Relaxed structures from a DFT study of these cases:
- Al vacancy in Cu2Al3 (P-3m1)
- interstitial Cu in Cu2Al3 (P-3m1)
- interstitial Al in Cu2Al3 (P-3m1)
- Cu on Al's site in Cu2Al3 (P-3m1)
- Cu vacancy in Cu2Al3 (P-3m1)
- Al on Cu's site in Cu2Al3 (P-3m1)

They can include metastable forms and reference structures, such as a clean host or a free molecule. Learned potentials proposed many of the starting structures, and made any amorphous part.

A periodic cell (Al109Cu72), relaxed in r2SCAN:
181
Lattice="0 0 14.9769 0 14.2101 4.9923 -12.3063 7.105 -4.9923" pbc="T T T"
Al -10.122 5.844 -3.277
Al -8.19 4.728 -1.735
Al -10.122 8.366 -1.715
Cu -4.12 2.379 -0.813
Cu -10.292 5.942 -0.839
Cu -6.157 5.923 -0.796
Cu -8.16 9.499 -0.779
Cu -10.255 13.021 -0.796
Al -6.153 3.553 0
Al -8.21 7.094 0.01
Al -4.103 7.103 0
Al -10.267 10.658 0.01
Al -6.137 10.667 0.016
Al -8.207 14.21 0
Cu -2.014 1.163 0.839
Cu -8.187 4.727 0.813
Cu -4.098 4.735 0.796
Cu -10.243 8.296 0.818
Cu -6.153 8.289 0.795
Cu -8.204 11.842 0.795
Cu -10.255 15.399 0.796
Al -4.117 2.377 1.735
Al 0 2.522 1.715
Al -10.223 5.902 1.744
Al -2.056 5.926 1.748
Al -8.202 16.571 1.748
Al -6.145 5.92 1.753
Al -8.2 9.476 1.757
Al -4.101 9.472 1.752
Al -10.252 13.033 1.753
Al -6.153 13.028 1.752
Al 0 0 2.496
Al -4.104 4.744 3.244
Al -6.153 8.287 3.241
Al -2.054 8.282 3.239
Al -8.206 11.843 3.241
Al -4.106 11.839 3.236
Al -10.25 15.389 3.244
Al -6.161 15.395 3.239
Al -2.184 1.261 3.277
Al -8.193 4.73 3.254
Al 0 4.753 3.257
Al -10.26 8.287 3.25
Cu 0 2.326 4.153
Cu -4.146 2.394 4.214
Cu -10.252 5.919 4.191
Cu -6.151 5.926 4.2
Cu -2.051 5.916 4.196
Cu -8.209 9.471 4.191
Cu -4.102 9.473 4.198
Cu 0 9.453 4.179
Cu -10.25 13.025 4.2
Cu -6.153 13.026 4.198
Cu -2.063 13.019 4.174
Cu -8.208 16.581 4.196
Al -6.169 3.562 5.008
Al -2.039 3.553 5.003
Al -8.207 7.105 4.992
Al -4.1 7.105 4.992
Al 0 7.105 4.992
Al -6.169 10.648 4.977
Al -10.257 10.655 4.992
Al -2.039 10.657 4.982
Al -8.203 14.212 4.992
Al -4.097 14.221 4.982
Al -10.249 17.773 5.003
Al 0 0 5.194
Cu -2.063 1.191 5.811
Cu -8.209 4.739 5.793
Cu -4.102 4.737 5.787
Cu 0 4.757 5.805
Cu -10.252 8.291 5.793
Cu -6.151 8.284 5.784
Cu -2.051 8.294 5.788
Cu -8.207 11.846 5.784
Cu -4.146 11.816 5.771
Cu 0 11.884 5.832
Cu -10.255 15.394 5.787
Cu -6.149 15.392 5.788
Al -4.106 2.371 6.749
Al 0 2.406 6.736
Al -10.26 5.924 6.734
Al -6.153 5.923 6.744
Al -2.054 5.928 6.746
Al -8.193 9.48 6.73
Al -4.104 9.466 6.741
Al 0 9.457 6.728
Al -2.184 12.949 6.707
Al -10.254 13.025 6.744
Al -6.16 13.028 6.741
Al -8.199 16.572 6.746
Al -2.046 1.182 8.243
Al -8.2 4.734 8.228
Al -4.101 4.738 8.233
Al 0 4.75 8.246
Al -10.223 8.308 8.241
Al -6.145 8.29 8.231
Al -2.056 8.284 8.236
Al -8.199 11.848 8.231
Al -4.117 11.833 8.249
Al -10.254 15.395 8.233
Al -6.16 15.392 8.236
Al 0 11.688 8.27
Cu -2.014 13.047 9.145
Cu -4.098 2.366 9.183
Cu 0 2.372 9.184
Cu -10.243 5.914 9.166
Cu -6.153 5.921 9.19
Cu -2.056 5.92 9.193
Cu 0 9.423 9.206
Cu -8.187 9.484 9.172
Cu -4.098 9.476 9.189
Cu -10.255 13.026 9.19
Cu -6.149 13.028 9.189
Cu -8.207 16.574 9.193
Al 0 0 9.985
Al -6.137 3.543 9.969
Al -2.05 3.55 9.985
Al -8.21 7.116 9.974
Al -4.103 7.107 9.985
Al 0 7.087 10
Al -10.249 10.647 9.974
Al -6.153 10.658 9.985
Al -2.058 10.668 9.995
Al -8.203 14.208 9.985
Al -4.097 14.199 9.995
Al -10.257 17.765 9.985
Cu -2.054 1.186 10.786
Cu -8.16 4.711 10.763
Cu -4.099 4.741 10.777
Cu 0 4.731 10.786
Cu -10.292 8.268 10.824
Cu -6.157 8.287 10.781
Cu -2.051 8.289 10.779
Cu -8.208 11.84 10.781
Cu -4.12 11.832 10.797
Cu 0 11.828 10.803
Cu -10.25 15.395 10.777
Cu -6.153 15.394 10.779
Al -4.113 2.375 11.723
Al 0 2.363 11.726
Al -6.146 5.923 11.733
Al -2.053 5.92 11.736
Al -8.19 9.482 11.72
Al -4.107 9.467 11.738
Al 0 9.468 11.741
Al -10.25 13.031 11.733
Al -6.161 13.025 11.738
Al -2.083 13.007 11.728
Al -8.206 16.577 11.736
Al -2.083 1.203 13.233
Al -4.107 4.743 13.223
Al 0 4.742 13.22
Al -6.146 8.287 13.229
Al -2.053 8.29 13.225
Al -8.202 11.849 13.229
Al -4.113 11.835 13.239
Al 0 11.847 13.235
Al -10.252 15.387 13.223
Al -6.153 15.392 13.225
Cu 0 2.382 14.159
Cu -2.051 5.921 14.182
Cu -4.099 9.469 14.185
Cu 0 9.479 14.176
Cu -6.155 13.031 14.185
Cu -2.054 13.024 14.176
Cu -8.204 16.578 14.182
Al 0 0 14.775
Al -2.058 3.542 14.967
Al 0 7.123 14.961
Al -2.05 10.66 14.977
Al -4.099 14.21 14.977
Al -10.267 17.762 14.967
Cu 0 4.787 15.755
Cu -2.056 8.29 15.769
Cu -4.098 11.844 15.778
Cu 0 11.839 15.778
Cu -6.155 15.389 15.769
Al 0 9.46 16.715
Al -2.046 13.029 16.719
Al 0 11.805 18.225

A periodic cell (Al108Cu73), relaxed in r2SCAN:
181
Lattice="0 0 14.9769 0 14.2101 4.9923 -12.3063 7.105 -4.9923" pbc="T T T"
Al -10.196 5.887 -3.266
Al -8.207 4.738 -1.745
Al -10.196 8.323 -1.726
Cu -4.115 2.376 -0.808
Cu -10.261 5.924 -0.809
Cu -6.159 5.923 -0.796
Cu -8.185 9.485 -0.784
Cu -10.256 13.02 -0.796
Al -2.053 3.544 -0.004
Al -6.153 3.553 0
Al -8.211 7.099 0.004
Al -4.104 7.102 0
Al -10.264 10.654 0.004
Al -6.148 10.661 0.009
Al -8.208 14.21 0
Al -10.264 17.766 -0.004
Cu -2.046 1.181 0.809
Cu -8.192 4.729 0.808
Cu -4.097 4.733 0.796
Cu -10.246 8.294 0.816
Cu -6.154 8.288 0.795
Cu -8.206 11.842 0.795
Cu -10.256 15.4 0.796
Al -4.099 2.367 1.745
Al 0 2.436 1.726
Al -10.243 5.914 1.744
Al -2.051 5.922 1.749
Al -8.203 16.577 1.749
Al -6.148 5.918 1.752
Al -8.203 9.474 1.756
Al -4.101 9.472 1.75
Al -10.255 13.032 1.752
Al -6.154 13.028 1.75
Cu 0 0 2.496
Al -8.198 4.733 3.248
Al -4.103 4.738 3.243
Al 0 4.733 3.247
Al -10.254 8.29 3.25
Al -6.153 8.287 3.242
Al -2.051 8.283 3.24
Al -8.206 11.843 3.242
Al -4.103 11.841 3.237
Al -10.255 15.393 3.243
Al -6.159 15.397 3.24
Al -2.11 1.218 3.266
Cu -4.122 2.38 4.208
Cu 0 2.362 4.183
Cu -10.254 5.92 4.193
Cu -6.15 5.922 4.199
Cu -2.05 5.915 4.196
Cu -8.203 9.474 4.197
Cu -4.1 9.473 4.197
Cu 0 9.459 4.184
Cu -10.253 13.028 4.199
Cu -6.152 13.028 4.197
Cu -2.06 13.021 4.177
Cu -8.209 16.583 4.196
Al -2.043 3.549 4.997
Al -6.159 3.556 5.001
Al -8.205 7.105 4.992
Al -4.098 7.105 4.992
Al 0 7.105 4.992
Al -10.256 10.657 4.992
Al -6.159 10.654 4.983
Al -2.043 10.661 4.988
Al -8.202 14.213 4.992
Al -4.095 14.216 4.988
Al -10.254 17.772 4.997
Al 0 0 5.079
Cu -2.06 1.189 5.808
Cu -8.203 4.736 5.787
Cu -4.1 4.737 5.787
Cu 0 4.751 5.801
Cu -10.254 8.29 5.792
Cu -6.15 8.288 5.786
Cu -2.05 8.295 5.788
Cu -8.204 11.845 5.786
Cu -4.122 11.83 5.777
Cu 0 11.848 5.802
Cu -10.254 15.396 5.787
Cu -6.147 15.392 5.788
Al -4.103 2.369 6.748
Al 0 2.383 6.736
Al -10.254 5.92 6.735
Al -6.153 5.923 6.743
Al -2.051 5.927 6.744
Al -8.198 9.477 6.737
Al -4.103 9.472 6.742
Al 0 9.477 6.737
Al -10.253 13.025 6.743
Al -6.154 13.025 6.742
Al -2.11 12.992 6.718
Al -8.199 16.575 6.744
Al -2.052 1.185 8.242
Al -8.203 4.736 8.229
Al -4.101 4.738 8.234
Al 0 4.744 8.24
Al -10.243 8.296 8.241
Al -6.148 8.292 8.233
Al -2.051 8.288 8.235
Al -8.199 11.845 8.233
Al -4.099 11.843 8.239
Al -10.253 15.395 8.234
Al -6.154 15.395 8.235
Al 0 11.774 8.259
Cu -4.103 2.369 9.19
Cu 0 2.37 9.185
Cu -10.246 5.916 9.169
Cu -6.154 5.922 9.19
Cu -2.053 5.923 9.191
Cu -8.192 9.481 9.176
Cu -4.097 9.478 9.188
Cu 0 9.451 9.2
Cu -10.254 13.024 9.19
Cu -6.147 13.028 9.188
Cu -2.046 13.029 9.175
Cu -8.204 16.575 9.191
Al 0 0 9.985
Al -6.148 3.549 9.976
Al -2.051 3.552 9.985
Al -8.211 7.111 9.98
Al -4.104 7.108 9.985
Al 0 7.099 9.994
Al -10.254 10.649 9.98
Al -6.153 10.658 9.985
Al -2.053 10.667 9.989
Al -8.202 14.207 9.985
Al -4.095 14.204 9.989
Al -10.255 17.763 9.985
Cu -2.053 1.185 10.784
Cu -8.185 4.725 10.769
Cu -4.103 4.74 10.778
Cu 0 4.738 10.78
Cu -10.261 8.286 10.794
Cu -6.159 8.287 10.781
Cu -2.052 8.291 10.78
Cu -8.209 11.838 10.781
Cu -4.115 11.834 10.793
Cu 0 11.831 10.8
Cu -10.253 15.392 10.778
Cu -6.152 15.393 10.78
Al -4.109 2.372 11.729
Al 0 2.369 11.727
Al -6.152 5.92 11.734
Al -2.053 5.92 11.735
Al -8.207 9.472 11.73
Al -4.107 9.47 11.737
Al 0 9.472 11.74
Al -10.255 13.027 11.734
Al -6.159 13.023 11.737
Al -2.064 13.019 11.729
Al -8.206 16.577 11.735
Al -2.064 1.191 13.233
Al -4.107 4.74 13.225
Al 0 4.738 13.221
Al -6.152 8.29 13.228
Al -2.053 8.29 13.227
Al -8.203 11.843 13.228
Al -4.109 11.838 13.233
Al 0 11.841 13.235
Al -10.255 15.388 13.225
Al -6.154 15.392 13.227
Cu 0 2.379 14.161
Cu -2.052 5.919 14.182
Cu -4.103 9.47 14.184
Cu 0 9.472 14.182
Cu -6.156 13.027 14.184
Cu -2.053 13.025 14.177
Cu -8.206 16.578 14.182
Al 0 0 14.891
Al 0 7.112 14.968
Al -2.051 10.658 14.977
Al -4.102 14.21 14.977
Cu 0 4.759 15.761
Cu -2.053 8.287 15.77
Cu -4.103 11.841 15.772
Cu 0 11.84 15.777
Cu -6.156 15.393 15.77
Al 0 9.466 16.721
Al -2.052 13.025 16.719
Al 0 11.827 18.225

A periodic cell (Al107Cu72), relaxed in r2SCAN:
179
Lattice="0 0 14.9769 0 14.2101 4.9923 -12.3063 7.105 -4.9923" pbc="T T T"
Al -10.279 5.935 -3.263
Al -8.222 4.747 -1.761
Al -10.268 8.282 -1.775
Cu -4.112 2.374 -0.791
Cu -10.254 5.92 -0.794
Cu -6.159 5.924 -0.798
Cu -8.208 9.471 -0.803
Cu -10.255 13.019 -0.798
Al -2.037 3.528 0
Al -6.155 3.553 -0.001
Al -8.206 7.107 -0.005
Al -4.101 7.104 0
Al -10.255 10.655 -0.005
Al -6.153 10.658 0
Al -8.205 14.211 0
Al -10.269 17.787 0
Cu -2.012 1.162 0.754
Cu -8.206 4.738 0.791
Cu -4.095 4.734 0.792
Cu -10.257 8.288 0.788
Cu -6.152 8.291 0.794
Cu -8.202 11.842 0.794
Cu -10.254 15.402 0.792
Al 0 2.341 1.73
Al -4.084 2.358 1.738
Al -10.256 5.921 1.75
Al -6.15 5.92 1.747
Al -2.05 5.922 1.748
Al -8.206 9.473 1.748
Al -10.254 13.029 1.747
Al -8.203 16.579 1.748
Al -4.101 9.479 1.754
Al -6.148 13.024 1.754
Al -2.038 1.177 3.218
Al -8.206 4.737 3.244
Al -4.101 4.731 3.238
Al 0 4.717 3.231
Al -10.256 8.289 3.243
Al -6.15 8.29 3.245
Al -2.05 8.288 3.244
Al -8.202 11.844 3.245
Al -10.26 15.398 3.238
Al -6.153 15.396 3.244
Al -4.084 11.852 3.255
Cu -4.098 2.366 4.19
Cu 0 2.369 4.198
Cu -10.257 5.922 4.204
Cu -6.152 5.92 4.198
Cu -2.051 5.914 4.194
Cu -8.206 9.472 4.201
Cu -4.095 9.476 4.201
Cu 0 9.462 4.201
Cu -10.256 13.028 4.198
Cu -6.147 13.031 4.201
Cu -2.012 13.048 4.239
Cu -8.21 16.582 4.194
Al 0 0 4.993
Al -6.153 3.553 4.992
Al -2.052 3.55 4.987
Al -8.206 7.103 4.997
Al -4.101 7.106 4.992
Al 0 7.103 4.991
Al -10.258 10.657 4.997
Al -6.155 10.657 4.994
Al -2.037 10.682 4.992
Al -8.203 14.21 4.992
Al -4.074 14.21 4.992
Al -10.258 17.763 4.987
Cu 0 11.887 5.746
Cu -2.05 1.183 5.78
Cu -8.208 4.739 5.795
Cu -4.104 4.737 5.787
Cu 0 4.735 5.784
Cu -10.254 8.29 5.786
Cu -6.159 8.286 5.791
Cu -2.053 8.297 5.784
Cu -8.21 11.838 5.791
Cu -4.112 11.836 5.783
Cu -10.256 15.393 5.787
Cu -6.147 15.389 5.784
Al -4.101 2.368 6.741
Al 0 2.367 6.742
Al -6.159 5.919 6.747
Al -2.052 5.924 6.739
Al -4.104 9.474 6.74
Al 0 9.494 6.73
Al -10.26 13.022 6.747
Al -6.153 13.024 6.74
Al -2.027 13.04 6.722
Al -8.202 16.576 6.739
Al -10.268 5.928 6.767
Al -8.222 9.463 6.753
Al -2.05 1.184 8.235
Al -8.222 4.747 8.247
Al -4.104 4.739 8.238
Al 0 4.735 8.236
Al -6.153 8.291 8.237
Al -2.047 8.293 8.23
Al -8.203 11.841 8.237
Al -4.085 11.852 8.224
Al 0 11.857 8.21
Al -10.254 15.391 8.238
Al -6.148 15.396 8.23
Al -10.279 8.275 8.255
Cu -4.101 2.367 9.193
Cu 0 2.367 9.197
Cu -10.294 5.943 9.231
Cu -6.159 5.926 9.193
Cu -2.05 5.923 9.19
Cu -8.194 9.479 9.194
Cu -4.097 9.477 9.186
Cu 0 9.478 9.182
Cu -10.254 13.018 9.193
Cu -6.147 13.029 9.186
Cu -2.052 13.025 9.191
Cu -8.202 16.578 9.19
Al 0 0 9.984
Al -6.152 3.552 9.986
Al -2.049 3.552 9.99
Al -8.233 7.105 9.985
Al -4.104 7.105 9.985
Al 0 7.105 9.985
Al -10.269 10.633 9.985
Al -6.152 10.658 9.983
Al -2.049 10.658 9.98
Al -8.205 14.209 9.985
Al -4.1 14.212 9.98
Al -10.255 17.765 9.99
Cu -10.294 8.267 10.738
Cu -2.052 1.185 10.779
Cu -8.194 4.731 10.776
Cu -4.097 4.733 10.783
Cu 0 4.732 10.787
Cu -6.159 8.284 10.776
Cu -2.05 8.288 10.779
Cu -8.212 11.839 10.776
Cu -4.101 11.843 10.776
Cu 0 11.843 10.773
Cu -10.255 15.401 10.783
Cu -6.154 15.396 10.779
Al -4.085 2.358 11.746
Al -6.153 5.919 11.733
Al -2.047 5.917 11.739
Al -8.222 9.463 11.722
Al -4.104 9.471 11.732
Al 0 9.475 11.733
Al -10.256 13.027 11.733
Al -6.156 13.025 11.732
Al -2.05 13.026 11.734
Al -8.205 16.584 11.739
Al 0 2.353 11.759
Al -2.027 1.17 13.247
Al -4.104 4.736 13.229
Al 0 4.716 13.239
Al -6.159 8.291 13.223
Al -2.052 8.286 13.23
Al -8.205 11.836 13.223
Al -4.101 11.842 13.229
Al 0 11.843 13.227
Al -10.256 15.393 13.229
Al -6.156 15.395 13.23
Cu 0 2.324 14.223
Cu -2.053 5.913 14.185
Cu -4.104 9.473 14.182
Cu 0 9.475 14.186
Cu -6.154 13.025 14.182
Cu -2.05 13.027 14.189
Cu -8.212 16.581 14.185
Al 0 7.107 14.978
Al -2.052 10.66 14.982
Al -4.1 14.208 14.982
Cu 0 4.748 15.768
Cu -2.051 8.296 15.775
Cu -4.098 11.844 15.78
Cu 0 11.841 15.771
Cu -6.147 15.391 15.775
Al 0 9.494 16.738
Al -2.038 13.033 16.752
Al 0 11.869 18.24

A periodic cell (Al107Cu72), relaxed in r2SCAN:
179
Lattice="0 0 14.9769 0 14.2101 4.9923 -12.3063 7.105 -4.9923" pbc="T T T"
Al -10.256 5.954 -3.238
Al -8.211 4.741 -1.751
Al -10.402 8.374 -1.816
Cu -4.1 2.371 -0.788
Cu -10.259 5.931 -0.794
Cu -6.154 5.922 -0.798
Cu -8.215 9.471 -0.794
Cu -10.262 13.018 -0.794
Al -6.152 3.552 0.003
Al -8.216 7.112 -0.04
Al -4.101 7.104 0.003
Al -10.263 10.653 -0.033
Al -6.159 10.657 -0.003
Al -8.208 14.205 -0.003
Al -10.256 17.764 0.003
Al 0 0.038 0.101
Al -2.018 3.533 0.101
Cu -8.205 4.743 0.792
Cu -4.095 4.733 0.793
Cu -10.251 8.287 0.785
Cu -6.158 8.287 0.792
Cu -8.212 11.837 0.79
Cu -10.26 15.391 0.792
Al -10.253 5.927 1.747
Al -6.152 5.92 1.745
Al -8.209 9.469 1.747
Al -4.103 9.469 1.747
Al -10.262 13.024 1.747
Al -6.157 13.024 1.746
Al -8.208 16.579 1.747
Al -4.073 2.353 1.754
Al -2.023 5.903 1.754
Al -1.904 1.269 3.176
Al 0 4.567 3.176
Al -8.203 4.739 3.24
Al -4.1 4.735 3.237
Al -10.251 8.287 3.245
Al -6.155 8.287 3.24
Al -2.051 8.281 3.241
Al -8.21 11.838 3.241
Al -4.1 11.837 3.244
Al -10.258 15.394 3.24
Al -6.157 15.399 3.244
Cu -4.091 2.366 4.198
Cu -6.153 5.921 4.194
Cu -2.044 5.913 4.198
Cu -8.202 9.474 4.201
Cu -4.103 9.468 4.195
Cu 0 9.472 4.195
Cu -10.254 13.027 4.201
Cu -6.161 13.022 4.192
Cu -2.048 13.026 4.204
Cu -8.21 16.58 4.195
Cu 0 2.368 4.307
Al 0 0.009 4.959
Al -2.044 3.548 4.959
Al -6.147 3.552 4.989
Al -8.204 7.105 4.995
Al -4.098 7.1 4.989
Al 0 7.091 4.952
Al -10.254 10.658 5.002
Al -6.152 10.656 4.995
Al -2.05 10.659 4.996
Al -8.205 14.212 4.995
Al -4.119 14.2 4.969
Al -10.257 17.768 4.989
Cu -2.094 15.369 5.731
Cu -8.2 4.735 5.786
Cu -4.094 4.732 5.782
Cu 0 4.742 5.778
Cu -10.256 8.29 5.794
Cu -6.15 8.287 5.786
Cu -2.046 8.286 5.784
Cu -8.203 11.842 5.792
Cu -4.101 11.84 5.79
Cu 0 11.85 5.786
Cu -10.256 15.398 5.786
Cu -6.154 15.396 5.79
Al -10.254 5.925 6.75
Al -6.15 5.919 6.738
Al -2.045 5.919 6.739
Al -8.207 9.47 6.75
Al -4.098 9.474 6.74
Al 0 9.475 6.737
Al -10.259 13.026 6.75
Al -6.154 13.025 6.743
Al -2.05 13.059 6.746
Al -8.201 16.581 6.74
Al 0 2.368 6.773
Al -4.096 4.733 8.233
Al 0 4.742 8.237
Al -10.28 8.304 8.248
Al -6.15 8.294 8.237
Al -2.048 8.289 8.233
Al -8.219 11.833 8.245
Al -4.095 11.846 8.233
Al 0 11.844 8.23
Al -10.25 15.395 8.237
Al -6.146 15.398 8.233
Cu -4.104 2.369 9.193
Cu 0 2.368 9.21
Cu -6.146 5.917 9.185
Cu -2.052 5.922 9.193
Cu -8.206 9.476 9.197
Cu -4.096 9.475 9.187
Cu 0 9.474 9.186
Cu -10.254 13.023 9.197
Cu -6.152 13.027 9.187
Cu -2.047 13.036 9.191
Cu -8.2 16.582 9.187
Cu -10.255 20.129 9.193
Al -4.09 14.217 9.944
Al -2.053 3.553 9.994
Al -8.187 7.095 9.962
Al -4.101 7.107 9.988
Al 0 7.105 9.987
Al -6.155 10.658 9.988
Al -2.049 10.663 9.981
Al -8.205 14.209 9.988
Al -10.253 17.763 9.988
Al -10.289 10.638 10.086
Cu -10.212 8.264 10.723
Cu -2.05 1.185 10.786
Cu -4.103 4.737 10.784
Cu 0 4.736 10.786
Cu -6.152 8.291 10.783
Cu -2.05 8.293 10.778
Cu -8.211 11.838 10.778
Cu -4.102 11.848 10.776
Cu 0 11.851 10.775
Cu -10.253 15.394 10.783
Cu -6.148 15.392 10.776
Cu -2.056 15.392 10.77
Al -6.152 5.92 11.735
Al -2.047 5.92 11.742
Al -8.233 9.458 11.739
Al -4.105 9.476 11.732
Al 0 9.478 11.731
Al -10.283 13.008 11.739
Al -6.154 13.025 11.729
Al -2.053 13.032 11.732
Al -8.203 16.575 11.732
Al -4.097 16.574 11.732
Al 0 2.368 11.767
Al -2.026 1.199 13.24
Al -4.087 4.728 13.237
Al 0 4.708 13.24
Al -6.161 8.293 13.226
Al -2.057 8.29 13.229
Al -8.206 11.84 13.222
Al -4.103 11.844 13.225
Al 0 11.848 13.225
Al -10.256 15.386 13.226
Al -6.152 15.392 13.225
Al -2.055 15.392 13.23
Al -8.206 18.942 13.229
Cu -2.052 5.918 14.189
Cu -4.107 9.477 14.18
Cu 0 9.482 14.177
Cu -6.153 13.026 14.178
Cu -2.052 13.024 14.186
Cu -8.203 16.573 14.18
Cu -10.258 20.131 14.189
Cu 0 2.368 14.275
Al 0 7.125 14.954
Al -2.053 10.658 14.98
Al -4.102 14.21 14.979
Al 0 14.208 14.987
Al -6.154 17.761 14.98
Cu 0 4.786 15.716
Cu -2.053 8.289 15.775
Cu -4.106 11.84 15.771
Cu 0 11.841 15.776
Cu -6.156 15.392 15.771
Cu -8.205 18.945 15.775
Al 0 9.475 16.727
Al -2.053 13.03 16.734
Al -4.1 16.575 16.734
Al 0 11.859 18.23

A periodic cell (Al108Cu71), relaxed in r2SCAN:
179
Lattice="0 0 14.9769 0 14.2101 4.9923 -12.3063 7.105 -4.9923" pbc="T T T"
Al -10.249 5.928 -3.244
Al -8.211 4.747 -1.744
Al -10.294 8.311 -1.744
Cu -10.275 5.946 -0.791
Cu -6.15 5.919 -0.799
Cu -8.236 9.478 -0.791
Cu -10.267 12.996 -0.791
Al -10.367 10.593 -0.072
Al -6.147 3.55 0.001
Al -8.195 7.099 0.003
Al -4.097 7.101 0.001
Al -6.17 10.653 0.006
Al -8.217 14.197 0.006
Al -10.256 17.769 0.001
Cu -2.042 1.189 0.798
Cu -4.094 4.732 0.798
Cu -10.239 8.28 0.787
Cu -6.14 8.284 0.801
Cu -8.25 11.815 0.776
Cu -10.254 15.408 0.801
Al -10.245 5.922 1.749
Al -2.042 5.922 1.748
Al -8.2 9.464 1.749
Al -10.261 13.034 1.749
Al -6.172 13.015 1.745
Al 0 2.368 1.847
Al -6.144 5.916 1.751
Al -4.096 9.471 1.754
Al -8.203 16.584 1.754
Al -2.013 1.206 3.248
Al -8.201 4.737 3.245
Al -4.093 4.732 3.242
Al 0 4.692 3.248
Al -10.258 8.291 3.235
Al -6.152 8.286 3.245
Al -2.045 8.278 3.248
Al -8.214 11.836 3.232
Al -4.106 11.838 3.243
Al -10.257 15.397 3.245
Al -6.158 15.393 3.243
Cu -4.07 2.373 4.201
Cu -10.254 5.922 4.198
Cu -6.147 5.918 4.199
Cu -2.039 5.891 4.201
Cu -8.204 9.472 4.198
Cu -4.098 9.464 4.201
Cu 0 9.477 4.193
Cu -10.256 13.026 4.198
Cu -6.159 13.023 4.193
Cu -2.053 13.026 4.192
Cu -8.21 16.587 4.201
Cu -4.103 16.577 4.192
Al 0 0.129 4.92
Al -1.939 3.488 4.92
Al -6.136 3.548 4.999
Al -8.201 7.103 4.99
Al -4.089 7.092 4.999
Al 0 7.116 4.995
Al -10.265 10.652 4.981
Al -6.152 10.654 4.993
Al -2.05 10.664 4.993
Al -8.206 14.213 4.993
Al -4.1 14.211 4.992
Al -10.26 17.78 4.999
Cu -8.194 4.732 5.788
Cu -4.056 4.71 5.769
Cu 0 4.756 5.779
Cu -10.252 8.288 5.786
Cu -6.145 8.283 5.788
Cu -2.053 8.303 5.793
Cu -8.21 11.838 5.779
Cu -4.105 11.845 5.79
Cu 0 11.851 5.791
Cu -10.256 15.405 5.788
Cu -6.152 15.39 5.79
Cu -8.193 18.938 5.793
Al 0 2.368 6.63
Al -10.25 5.92 6.739
Al -6.134 5.91 6.737
Al -2.045 5.929 6.741
Al -8.201 9.469 6.739
Al -4.103 9.479 6.746
Al 0 9.484 6.743
Al -10.257 13.031 6.739
Al -6.156 13.024 6.74
Al -2.057 13.033 6.74
Al -8.199 16.574 6.746
Al -4.099 16.57 6.74
Al -2.048 1.186 8.227
Al -8.2 4.733 8.235
Al -4.092 4.731 8.224
Al 0 4.733 8.227
Al -10.258 8.291 8.236
Al -6.148 8.288 8.235
Al -2.049 8.292 8.237
Al -8.208 11.839 8.233
Al -4.095 11.852 8.24
Al 0 11.852 8.234
Al -10.254 15.4 8.235
Al -6.14 15.395 8.24
Cu 0 2.368 9.137
Cu -4.102 2.367 9.19
Cu -10.254 5.921 9.184
Cu -6.147 5.918 9.186
Cu -2.05 5.921 9.19
Cu -8.204 9.472 9.184
Cu -4.096 9.482 9.194
Cu 0 9.48 9.191
Cu -10.256 13.027 9.184
Cu -6.156 13.024 9.185
Cu -2.031 13.051 9.194
Cu -8.194 16.579 9.194
Al 0 0.011 9.974
Al -2.041 3.547 9.974
Al -8.207 7.106 9.984
Al -4.1 7.108 9.985
Al 0 7.108 9.982
Al -10.256 10.657 9.976
Al -6.159 10.655 9.986
Al -2.046 10.675 9.991
Al -8.209 14.206 9.986
Al -4.112 14.205 9.987
Al -10.252 17.763 9.985
Cu -8.201 4.74 10.782
Cu -4.096 4.733 10.771
Cu 0 4.74 10.778
Cu -10.264 8.294 10.783
Cu -6.154 8.285 10.782
Cu -2.05 8.3 10.78
Cu -8.212 11.837 10.783
Cu -4.113 11.833 10.786
Cu 0 11.895 10.761
Cu -10.259 15.395 10.782
Cu -6.166 15.389 10.786
Cu -2.068 15.385 10.771
Al 0 2.368 11.726
Al -6.15 5.919 11.732
Al -2.049 5.926 11.731
Al -8.208 9.465 11.733
Al -4.107 9.469 11.738
Al 0 9.496 11.73
Al -10.265 13.027 11.733
Al -6.162 13.021 11.735
Al -2.061 13.027 11.733
Al -8.21 16.576 11.738
Al -4.106 16.569 11.733
Al -2.048 1.186 13.228
Al -4.098 4.734 13.225
Al 0 4.733 13.228
Al -6.166 8.29 13.232
Al -2.052 8.294 13.227
Al -8.213 11.837 13.227
Al -4.105 11.842 13.229
Al 0 11.853 13.217
Al -10.261 15.383 13.232
Al -6.154 15.391 13.229
Cu 0 2.368 14.207
Cu -2.05 5.922 14.176
Cu -4.112 9.474 14.186
Cu 0 9.48 14.178
Cu -6.159 13.023 14.184
Cu -2.052 13.027 14.182
Cu -8.208 16.569 14.186
Al 0 0.001 14.969
Al -2.05 3.552 14.969
Al 0 7.102 14.977
Al -2.054 10.658 14.977
Al -4.105 14.208 14.975
Al -6.154 17.759 14.977
Cu 0 4.727 15.775
Cu -2.047 8.29 15.774
Cu -4.112 11.837 15.773
Cu 0 11.849 15.763
Cu -6.162 15.388 15.773
Cu -2.054 15.393 15.771
Al 0 9.477 16.724
Al -2.056 13.025 16.724
Al -4.105 16.574 16.724
Al 0 11.846 18.218
